Relaxed crystal structures

SrSi2 (P4332), relaxed in r2SCAN+rVV10:
{"group": "P4_332", "cell": {"a": 6.523}, "sites": [["Sr", "4a", 0.125, 0.125, 0.125], ["Si", "8c", 0.4219, 0.4219, 0.4219]]}

AuSiAs (Cc), relaxed in r2SCAN+rVV10:
{"group": "Cc", "cell": {"a": 12.281, "b": 3.632, "c": 6.01, "beta": 115.2}, "sites": [["Au", "4a", 0, 0.026, 0], ["Si", "4a", 0.8282, 0.1842, 0.1006], ["As", "4a", 0.2221, 0.1909, 0.1714]]}

Ru2ZrSi (Fm-3m), relaxed in r2SCAN+rVV10:
{"group": "Fm-3m", "cell": {"a": 6.162}, "sites": [["Zr", "4a", 0, 0, 0], ["Si", "4b", 0.5, 0.5, 0.5], ["Ru", "8c", 0.25, 0.25, 0.25]]}

Au2SiTe (P-4m2), relaxed in r2SCAN+rVV10:
{"group": "P-4m2", "cell": {"a": 4.013, "c": 6.392}, "sites": [["Si", "1a", 0, 0, 0], ["Te", "1d", 0, 0, 0.5], ["Au", "2g", 0, 0.5, 0.2126]]}

NaAuSi (Imma), relaxed in r2SCAN+rVV10:
{"group": "Imma", "cell": {"a": 8.041, "b": 4.058, "c": 8.1}, "sites": [["Na", "4e", 0, 0.25, 0.6529], ["Au", "4c", 0.25, 0.25, 0.25], ["Si", "4e", 0, 0.25, 0.0796]]}

AgSiAs (R3m), relaxed in r2SCAN+rVV10:
{"group": "R3m", "cell": {"a": 3.605, "c": 18.137}, "sites": [["Ag", "3a", 0, 0, 0], ["Si", "3a", 0, 0, 0.1324], ["As", "3a", 0, 0, 0.8609]]}

Os2ZrSi (Fm-3m), relaxed in r2SCAN+rVV10:
{"group": "Fm-3m", "cell": {"a": 6.207}, "sites": [["Zr", "4a", 0, 0, 0], ["Si", "4b", 0.5, 0.5, 0.5], ["Os", "8c", 0.25, 0.25, 0.25]]}

AgSiAsTe (I212121), relaxed in r2SCAN+rVV10:
{"group": "I2_12_12_1", "cell": {"a": 6.148, "b": 5.941, "c": 11.223}, "sites": [["Ag", "4c", 0, 0.25, 0.3544], ["Si", "4c", 0, 0.25, 0.8588], ["As", "4a", 0.2833, 0, 0.25], ["Te", "4b", 0.25, 0.4733, 0]]}

AuSiAsTe (I212121), relaxed in r2SCAN+rVV10:
{"group": "I2_12_12_1", "cell": {"a": 5.933, "b": 5.942, "c": 11.487}, "sites": [["Au", "4c", 0, 0.25, 0.3518], ["Si", "4c", 0, 0.25, 0.8603], ["As", "4a", 0.2738, 0, 0.25], ["Te", "4b", 0.25, 0.4808, 0]]}

PbSiAs2 (I-42d), relaxed in r2SCAN:
{"group": "I-42d", "cell": {"a": 6.924, "c": 8.412}, "sites": [["Pb", "4a", 0, 0, 0], ["Si", "4b", 0, 0, 0.5], ["As", "8d", 0.3275, 0.25, 0.125]]}
